Relaxed structures from a DFT study of H2O2 adsorbed on hydroxylated monoclinic HfO2(-111), with 2.3 terminal OH, 2.3 bridging OH and 2.3 H2O per nm²

They can include metastable forms and reference structures, such as a clean host or a free molecule. Learned potentials proposed many of the starting structures, and made any amorphous part.

A slab (H26Hf36O86), relaxed in r2SCAN+rVV10 with the first 54 atoms held:
148
Lattice="11.8704 0 0 -4.9449 11.0328 0 0 0 28" pbc="T T F"
H 5.781 0.335 5.001
H 0.175 4.016 5.002
H 6.436 7.677 5
H 2.74 1.61 5.149
H 3.403 8.965 5.148
O 3.085 2.509 5.249
H 2.27 3.106 5.204
H 9.008 5.277 5.155
O -2.521 6.178 5.25
H 8.532 6.772 5.204
O 3.746 9.864 5.249
H 2.93 10.46 5.204
O 6.57 0.337 5.549
O 0.965 4.016 5.55
O 7.226 7.679 5.548
H 7.351 2.435 5.778
H 1.745 6.111 5.779
H -3.86 9.795 5.774
O 7.866 3.129 6.224
O 2.26 6.805 6.224
O -3.345 10.486 6.223
O 10.631 0.476 6.784
O 5.026 4.154 6.785
O -0.58 7.831 6.784
O 4.208 0.469 6.934
O -1.397 4.146 6.936
O 4.867 7.824 6.936
Hf 9.511 2.274 7.338
Hf 3.906 5.952 7.338
Hf -1.699 9.63 7.337
Hf 3.778 2.548 7.42
Hf -1.828 6.225 7.42
Hf 4.438 9.903 7.42
O 8.237 0.675 7.487
O 2.632 4.353 7.487
O -2.974 8.031 7.483
Hf 6.253 0.118 7.598
O 1.75 1.951 7.561
Hf 0.649 3.796 7.598
O 8.016 5.628 7.565
Hf 6.913 7.473 7.598
O 2.41 9.307 7.561
Hf 0.501 0.396 7.899
Hf 6.766 4.074 7.9
Hf 1.161 7.751 7.899
O 5.815 2.093 8.199
O 0.21 5.771 8.199
O 6.476 9.449 8.198
O -0.583 2.231 8.48
O 5.682 5.909 8.48
O 0.077 9.586 8.479
O 8.479 3.11 8.806
O 2.873 6.789 8.806
O -2.731 10.466 8.805
O 3.745 2.852 9.461
O -1.865 6.523 9.46
O 4.396 10.204 9.458
O 6.623 0.169 9.842
O 1.013 3.84 9.846
O 7.278 7.518 9.834
O 0.202 0.295 10.024
O 6.47 3.965 10.023
O 0.863 7.646 10.019
Hf 5.462 1.995 10.359
Hf -0.143 5.672 10.362
Hf 6.123 9.349 10.355
O 4.206 0.413 10.585
Hf -0.267 2.295 10.649
O -1.399 4.091 10.612
Hf 5.998 5.969 10.608
O 4.862 7.767 10.595
Hf 0.395 9.651 10.613
O 9.641 1.682 10.82
Hf 8.519 3.486 10.812
O 4.042 5.354 10.82
Hf 2.902 7.159 10.807
O -1.559 9.042 10.815
Hf -2.702 10.846 10.807
Hf 8.393 0.095 11.041
Hf 2.786 3.772 11.042
Hf -2.815 7.466 11.032
O 1.776 1.807 11.389
O 8.035 5.484 11.382
O 2.426 9.153 11.389
O 7.239 1.945 11.593
O 1.623 5.615 11.577
O -3.978 9.299 11.56
O -1.083 6.613 11.945
O 5.162 10.267 11.934
O 4.513 2.889 11.953
O 6.012 6.333 12.615
O 0.428 10.034 12.622
O -0.254 2.619 12.663
O 3.207 7.22 12.939
O -2.362 10.895 12.936
O 8.859 3.576 12.974
O 2.44 3.676 13.185
O -3.174 7.37 13.159
O 3.059 11.012 13.191
Hf 1.479 1.695 13.519
Hf 7.727 5.398 13.49
Hf 2.146 9.057 13.519
Hf 7.617 1.979 13.774
O 6.498 3.823 13.798
Hf 1.983 5.632 13.802
Hf -3.615 9.322 13.797
O 0.246 0.118 13.853
O -0.014 5.078 13.919
O 0.895 7.489 13.921
O 6.276 8.749 13.899
O 5.663 1.405 14.024
Hf 4.479 3.225 13.982
Hf -1.122 6.934 13.973
Hf 5.134 10.566 13.963
Hf 4.983 7.181 14.088
Hf -0.606 10.862 14.098
Hf -1.275 3.504 14.195
O 9.641 1.545 14.377
O 4.031 5.301 14.464
O -1.574 8.983 14.478
O 3.24 1.627 14.625
O 9.445 5.397 14.639
O 3.88 8.963 14.63
O 0.45 2.609 15.175
O 6.639 6.33 15.191
O 1.002 9.946 15.203
H 7.143 7.053 15.609
H 0.943 3.255 15.704
O -3.939 9.03 15.843
H 0.717 9.205 15.752
O 7.507 2.239 15.924
O 1.694 5.412 15.855
O 5.169 3.397 16.144
H 6.064 2.932 16.183
H 5.385 4.338 16.22
H 9.203 5.088 16.229
H 0.421 6.266 16.175
O -0.479 6.744 16.192
H 6.618 9.99 16.198
O 5.805 10.582 16.15
H 11.076 0.448 16.3
H 8.842 2.837 16.27
O 9.766 3.313 16.334
H 7.494 1.396 16.394
H 2.485 5.44 16.4
H -3.143 9.051 16.383
H -1.034 6.153 16.724
O 9.431 4.545 17.034

A slab (H26Hf36O86), relaxed in r2SCAN+rVV10 with the first 54 atoms held:
148
Lattice="11.8704 0 0 -4.9449 11.0328 0 0 0 28" pbc="T T F"
H 5.781 0.335 5.001
H 0.175 4.016 5.002
H 6.436 7.677 5
H 2.74 1.61 5.149
H 3.403 8.965 5.148
O 3.085 2.509 5.249
H 2.27 3.106 5.204
H 9.008 5.277 5.155
O -2.521 6.178 5.25
H 8.532 6.772 5.204
O 3.746 9.864 5.249
H 2.93 10.46 5.204
O 6.57 0.337 5.549
O 0.965 4.016 5.55
O 7.226 7.679 5.548
H 7.351 2.435 5.778
H 1.745 6.111 5.779
H -3.86 9.795 5.774
O 7.866 3.129 6.224
O 2.26 6.805 6.224
O -3.345 10.486 6.223
O 10.631 0.476 6.784
O 5.026 4.154 6.785
O -0.58 7.831 6.784
O 4.208 0.469 6.934
O -1.397 4.146 6.936
O 4.867 7.824 6.936
Hf 9.511 2.274 7.338
Hf 3.906 5.952 7.338
Hf -1.699 9.63 7.337
Hf 3.778 2.548 7.42
Hf -1.828 6.225 7.42
Hf 4.438 9.903 7.42
O 8.237 0.675 7.487
O 2.632 4.353 7.487
O -2.974 8.031 7.483
Hf 6.253 0.118 7.598
O 1.75 1.951 7.561
Hf 0.649 3.796 7.598
O 8.016 5.628 7.565
Hf 6.913 7.473 7.598
O 2.41 9.307 7.561
Hf 0.501 0.396 7.899
Hf 6.766 4.074 7.9
Hf 1.161 7.751 7.899
O 5.815 2.093 8.199
O 0.21 5.771 8.199
O 6.476 9.449 8.198
O -0.583 2.231 8.48
O 5.682 5.909 8.48
O 0.077 9.586 8.479
O 8.479 3.11 8.806
O 2.873 6.789 8.806
O -2.731 10.466 8.805
O 3.748 2.858 9.463
O -1.865 6.529 9.453
O 4.398 10.21 9.457
O 6.623 0.174 9.844
O 1.016 3.839 9.844
O 7.278 7.518 9.832
O 0.202 0.297 10.024
O 6.472 3.967 10.025
O 0.861 7.647 10.02
Hf 5.462 1.997 10.36
Hf -0.14 5.671 10.356
Hf 6.122 9.35 10.353
O 4.204 0.414 10.575
Hf -0.267 2.299 10.649
O -1.4 4.091 10.594
Hf 6 5.971 10.614
O 4.862 7.766 10.589
Hf 0.394 9.652 10.614
O 9.643 1.686 10.83
Hf 8.52 3.493 10.812
O 4.047 5.353 10.829
Hf 2.903 7.157 10.806
O -1.556 9.041 10.827
Hf -2.703 10.848 10.805
Hf 8.393 0.1 11.039
Hf 2.786 3.775 11.046
Hf -2.818 7.463 11.026
O 1.777 1.812 11.384
O 8.035 5.487 11.386
O 2.428 9.156 11.38
O 7.239 1.952 11.599
O 1.627 5.612 11.569
O -3.979 9.302 11.558
O -1.105 6.582 11.929
O 5.156 10.26 11.931
O 4.511 2.877 11.962
O 6.026 6.348 12.623
O 0.436 10.064 12.624
O -0.241 2.652 12.662
O 3.237 7.226 12.936
O -2.357 10.909 12.93
O 8.869 3.59 12.975
O 2.442 3.689 13.193
O -3.174 7.379 13.162
O 3.061 11.021 13.188
Hf 1.485 1.706 13.511
Hf 7.745 5.405 13.507
Hf 2.152 9.051 13.498
O 0.24 0.13 13.814
Hf 7.625 1.993 13.771
O 6.502 3.83 13.791
Hf 1.99 5.653 13.807
O 0.881 7.503 13.751
Hf -3.616 9.337 13.793
Hf -1.129 6.945 13.947
O 6.276 8.761 13.917
Hf 4.486 3.236 13.989
O 0.003 5.103 13.979
Hf 5.134 10.578 13.955
O 5.676 1.411 14.082
Hf 4.993 7.187 14.096
Hf -0.608 10.869 14.096
Hf -1.266 3.525 14.202
O 9.633 1.556 14.373
O 4.043 5.301 14.463
O -1.571 9.001 14.458
O 3.243 1.629 14.623
O -2.401 5.404 14.646
O 3.871 8.98 14.64
O 0.452 2.587 15.17
O 6.642 6.324 15.2
O 0.994 9.878 15.211
H 7.155 7.023 15.643
H 0.924 3.167 15.781
O -3.926 9.113 15.844
H 1.534 10.418 15.796
O 7.527 2.314 15.93
O 1.727 5.647 15.86
O -0.441 7.049 16.117
O 5.812 10.64 16.139
H 6.067 2.959 16.195
O 5.168 3.411 16.152
H 5.369 4.356 16.228
H 0.389 6.474 16.194
H -0.115 7.961 16.168
H 6.632 10.056 16.195
H 11.075 0.514 16.258
H 8.876 2.966 16.265
O 9.846 3.299 16.32
H -2.268 5.161 16.392
H 2.509 5.638 16.417
H -3.136 9.114 16.391
H 7.69 1.541 16.48
O 9.773 4.51 17.115

A slab (H24Hf36O84), relaxed in r2SCAN+rVV10 with the first 54 atoms held:
144
Lattice="11.8704 0 0 -4.9449 11.0328 0 0 0 28" pbc="T T F"
H 5.781 0.335 5.001
H 0.175 4.016 5.002
H 6.436 7.677 5
H 2.74 1.61 5.149
H 3.403 8.965 5.148
O 3.085 2.509 5.249
H 2.27 3.106 5.204
H 9.008 5.277 5.155
O -2.521 6.178 5.25
H 8.532 6.772 5.204
O 3.746 9.864 5.249
H 2.93 10.46 5.204
O 6.57 0.337 5.549
O 0.965 4.016 5.55
O 7.226 7.679 5.548
H 7.351 2.435 5.778
H 1.745 6.111 5.779
H -3.86 9.795 5.774
O 7.866 3.129 6.224
O 2.26 6.805 6.224
O -3.345 10.486 6.223
O 10.631 0.476 6.784
O 5.026 4.154 6.785
O -0.58 7.831 6.784
O 4.208 0.469 6.934
O -1.397 4.146 6.936
O 4.867 7.824 6.936
Hf 9.511 2.274 7.338
Hf 3.906 5.952 7.338
Hf -1.699 9.63 7.337
Hf 3.778 2.548 7.42
Hf -1.828 6.225 7.42
Hf 4.438 9.903 7.42
O 8.237 0.675 7.487
O 2.632 4.353 7.487
O -2.974 8.031 7.483
Hf 6.253 0.118 7.598
O 1.75 1.951 7.561
Hf 0.649 3.796 7.598
O 8.016 5.628 7.565
Hf 6.913 7.473 7.598
O 2.41 9.307 7.561
Hf 0.501 0.396 7.899
Hf 6.766 4.074 7.9
Hf 1.161 7.751 7.899
O 5.815 2.093 8.199
O 0.21 5.771 8.199
O 6.476 9.449 8.198
O -0.583 2.231 8.48
O 5.682 5.909 8.48
O 0.077 9.586 8.479
O 8.479 3.11 8.806
O 2.873 6.789 8.806
O -2.731 10.466 8.805
O 3.744 2.858 9.459
O -1.864 6.531 9.461
O 4.399 10.211 9.462
O 6.623 0.164 9.839
O 1.016 3.84 9.841
O 7.28 7.521 9.837
O 0.204 0.292 10.022
O 6.469 3.97 10.024
O 0.866 7.65 10.022
Hf 5.465 1.992 10.361
Hf -0.143 5.672 10.36
Hf 6.12 9.352 10.359
O 4.202 0.411 10.574
Hf -0.265 2.293 10.62
O -1.4 4.094 10.603
Hf 6.004 5.971 10.618
O 4.862 7.769 10.59
Hf 0.396 9.653 10.614
O 9.647 1.686 10.822
Hf 8.508 3.487 10.81
O 4.048 5.357 10.838
Hf 2.906 7.166 10.807
O -1.559 9.042 10.827
Hf -2.699 10.843 10.809
Hf 8.391 0.105 11.05
Hf 2.791 3.771 11.041
Hf -2.818 7.46 11.04
O 1.769 1.805 11.395
O 8.041 5.487 11.393
O 2.429 9.163 11.396
O 7.236 1.94 11.576
O 1.628 5.619 11.574
O -3.977 9.296 11.574
O -1.084 6.611 11.942
O 5.167 10.272 11.946
O 4.491 2.866 11.95
O -0.242 2.646 12.632
O 6.036 6.37 12.618
O 0.44 10.062 12.622
O 8.849 3.561 12.945
O 3.215 7.236 12.936
O -2.36 10.907 12.941
O 8.027 0.007 13.212
O 2.438 3.679 13.191
O -3.167 7.357 13.188
Hf 1.489 1.703 13.524
Hf 7.746 5.388 13.522
Hf 2.15 9.071 13.525
O 6.462 3.845 13.702
Hf 7.616 2.007 13.815
Hf 1.989 5.647 13.787
Hf -3.605 9.328 13.803
O 0.25 0.14 13.86
O 0.004 5.082 13.879
O 0.901 7.494 13.92
O 6.284 8.77 13.929
O 5.66 1.423 14.049
Hf 4.48 3.236 13.983
Hf -1.123 6.912 13.969
Hf 5.138 10.581 13.978
Hf -1.269 3.499 14.101
Hf 4.992 7.192 14.085
Hf -0.599 10.871 14.104
O 9.668 1.586 14.441
O 4.021 5.321 14.468
O -1.568 8.984 14.469
O 3.227 1.632 14.636
O 3.886 8.975 14.633
O -2.379 5.323 14.651
O 0.389 2.658 15.204
O 6.632 6.317 15.197
O 0.996 9.938 15.199
H 0.914 3.362 15.625
H 7.147 7.016 15.638
H 0.705 9.192 15.738
O 7.55 2.542 15.809
O 1.649 5.35 15.845
O -3.917 9.067 15.856
O 5.191 3.434 16.121
H 6.125 3.019 16.158
H 5.36 4.386 16.19
H 0.388 6.203 16.177
O -0.477 6.752 16.179
H 6.643 9.996 16.198
O 5.835 10.599 16.16
H 11.134 0.461 16.26
H 8.135 2.086 16.418
H 2.434 5.378 16.4
H -3.116 9.098 16.387
H -1.127 6.224 16.656
